Relaxed structures from a DFT study of these cases:
- H2 adsorbed on a full inhibitor layer of hexamethyldisilazane (bound by SiMe3(NHSiMe3) → Si2C6H18N* + ½ H2; 1.7 per nm²) on bare TiN(100)
- the reaction C6H18NSi2* + H2 → SiMe3(NHSiMe3) + H* at a full inhibitor layer of hexamethyldisilazane (bound by SiMe3(NHSiMe3) → Si2C6H18N* + ½ H2; 1.7 per nm²) on bare TiN(100)

They can include metastable forms and reference structures, such as a clean host or a free molecule. Learned potentials proposed many of the starting structures, and made any amorphous part.

A slab (C12H37N82Si4Ti80), relaxed in r2SCAN+rVV10 with the first 80 atoms held:
215
Lattice="13.3585 0 0 0 13.3585 0 0 0 27.5" pbc="T T F"
N 0 0 6
N 6.679 0 6
Ti 4.676 0.668 6
Ti 11.355 0.668 6
N 2.672 1.336 6
N 9.351 1.336 6
Ti 0.668 2.004 6
Ti 7.347 2.004 6
N 5.343 2.672 6
N 12.023 2.672 6
Ti 3.34 3.34 6
Ti 10.019 3.34 6
N 1.336 4.008 6
N 8.015 4.008 6
Ti 6.011 4.676 6
Ti 12.691 4.676 6
N 4.008 5.343 6
N 10.687 5.343 6
Ti 2.004 6.011 6
Ti 8.683 6.011 6
N 0 6.679 6
N 6.679 6.679 6
Ti 4.676 7.347 6
Ti 11.355 7.347 6
N 2.672 8.015 6
N 9.351 8.015 6
Ti 0.668 8.683 6
Ti 7.347 8.683 6
N 5.343 9.351 6
N 12.023 9.351 6
Ti 3.34 10.019 6
Ti 10.019 10.019 6
N 1.336 10.687 6
N 8.015 10.687 6
Ti 6.011 11.355 6
Ti 12.691 11.355 6
N 4.008 12.023 6
N 10.687 12.023 6
Ti 2.004 12.691 6
Ti 8.683 12.691 6
Ti 0 0 8.112
Ti 6.679 0 8.112
N 4.676 0.668 8.112
N 11.355 0.668 8.112
Ti 2.672 1.336 8.112
Ti 9.351 1.336 8.112
N 0.668 2.004 8.112
N 7.347 2.004 8.112
Ti 5.343 2.672 8.112
Ti 12.023 2.672 8.112
N 3.34 3.34 8.112
N 10.019 3.34 8.112
Ti 1.336 4.008 8.112
Ti 8.015 4.008 8.112
N 6.011 4.676 8.112
N 12.691 4.676 8.112
Ti 4.008 5.343 8.112
Ti 10.687 5.343 8.112
N 2.004 6.011 8.112
N 8.683 6.011 8.112
Ti 0 6.679 8.112
Ti 6.679 6.679 8.112
N 4.676 7.347 8.112
N 11.355 7.347 8.112
Ti 2.672 8.015 8.112
Ti 9.351 8.015 8.112
N 0.668 8.683 8.112
N 7.347 8.683 8.112
Ti 5.343 9.351 8.112
Ti 12.023 9.351 8.112
N 3.34 10.019 8.112
N 10.019 10.019 8.112
Ti 1.336 10.687 8.112
Ti 8.015 10.687 8.112
N 6.011 11.355 8.112
N 12.691 11.355 8.112
Ti 4.008 12.023 8.112
Ti 10.687 12.023 8.112
N 2.004 12.691 8.112
N 8.683 12.691 8.112
N 6.681 0.003 10.247
N 13.354 0.002 10.239
Ti 4.689 0.705 10.22
Ti 11.323 0.669 10.234
N 2.672 1.336 10.242
Ti 0.666 2.001 10.223
Ti 7.357 2.012 10.247
N 5.351 2.671 10.237
N 12.02 2.669 10.242
Ti 3.359 3.344 10.228
Ti 9.999 3.298 10.238
N 1.34 4.013 10.244
N 8.012 4.006 10.238
Ti 6 4.641 10.234
Ti 12.688 4.68 10.226
N 4.008 5.344 10.243
N 10.685 5.333 10.236
Ti 2.014 6.035 10.24
Ti 8.684 5.994 10.218
N 0.004 6.681 10.239
N 6.669 6.672 10.234
Ti 11.363 7.35 10.214
Ti 4.638 7.353 10.241
N 9.35 8.015 10.233
Ti 0.709 8.678 10.24
Ti 7.339 8.685 10.213
N 5.34 9.349 10.238
N 12.031 9.352 10.23
Ti 3.329 9.986 10.235
Ti 10.013 10.037 10.219
N 1.337 10.685 10.237
N 8.014 10.701 10.236
Ti 6.008 11.351 10.227
Ti 12.69 11.358 10.225
N 4.011 12.022 10.243
N 10.687 12.026 10.232
Ti 2.01 12.676 10.227
Ti 8.701 12.733 10.238
N 9.346 1.337 10.27
N 2.672 8.012 10.279
Ti 0.021 0.005 12.222
Ti 6.689 0.007 12.245
Ti 2.67 1.336 12.235
Ti 12.014 2.667 12.238
Ti 1.323 3.996 12.229
Ti 10.698 5.358 12.22
Ti 0.001 6.682 12.247
Ti 6.694 6.689 12.209
Ti 9.351 8.016 12.212
Ti 5.341 9.348 12.248
Ti 12.009 9.345 12.209
Ti 8.004 10.674 12.22
Ti 4.014 12.034 12.226
N 7.355 1.992 12.343
Ti 8.008 4.003 12.273
N 6.019 4.685 12.33
Ti 4.011 5.341 12.276
N 8.687 6.028 12.349
Ti 1.336 10.69 12.264
N 12.686 11.357 12.336
Ti 10.689 12.029 12.26
N 4.67 0.653 12.359
N 11.361 0.675 12.358
N 0.666 2.005 12.39
Ti 5.313 2.651 12.432
N 3.328 3.335 12.361
N 10.019 3.333 12.372
N 12.686 4.676 12.381
N 1.996 6.002 12.363
N 4.677 7.349 12.37
N 11.347 7.348 12.358
N 0.666 8.682 12.373
N 7.354 8.684 12.358
N 3.346 10.028 12.359
N 10.015 10.006 12.355
N 6.012 11.356 12.378
N 2.006 12.697 12.381
N 8.684 12.698 12.375
Ti 2.668 8.015 12.608
Ti 9.351 1.336 12.673
H 5.363 2.629 14.196
H 8.561 4.823 14.269
H 10.199 11.198 14.313
H 5.177 5.346 14.408
H 0.155 10.694 14.418
H 11.4 12.553 14.435
H 7.266 3.536 14.464
H 3.381 5.216 14.487
H 1.953 10.836 14.487
H 11.482 3.855 14.643
H 7.244 12.097 14.614
N 9.349 1.334 14.724
H 0.026 6.689 14.66
N 2.666 8.026 14.683
H 6.409 7.996 14.738
H 5.289 9.378 14.654
H 12.277 8.078 14.755
C 8.117 4.062 14.924
C 10.606 11.996 14.949
C 4.287 5.575 15.002
C 1.05 10.484 15.011
C 13.127 7.59 15.238
C 5.559 8.476 15.227
Si 4.037 7.376 15.504
Si 1.303 8.675 15.509
Si 9.37 2.833 15.605
C 11.089 3.599 15.633
C 7.599 12.409 15.6
Si 9.305 13.198 15.605
H 7.665 4.643 15.733
H 11.109 11.467 15.762
H 4.368 4.915 15.869
H 0.978 11.131 15.89
H 6.866 13.118 15.998
H 11.8 2.91 16.099
H 11.095 4.52 16.225
H 12.766 7.209 16.198
H 5.925 8.859 16.185
H 7.581 11.522 16.242
C 8.862 2.79 17.419
C 3.985 7.227 17.379
C 1.359 8.83 17.383
C 9.773 13.233 17.43
H 10.716 0.391 17.627
H 7.908 2.283 17.583
H 4.943 6.765 17.646
H 8.721 3.836 17.706
H 3.201 6.561 17.742
H 0.4 9.289 17.653
H 2.144 9.497 17.742
H 9.914 12.186 17.714
H 1.43 7.888 17.924
H 3.918 8.17 17.919
H 9.012 0.288 18.088
H 9.6 2.367 18.095
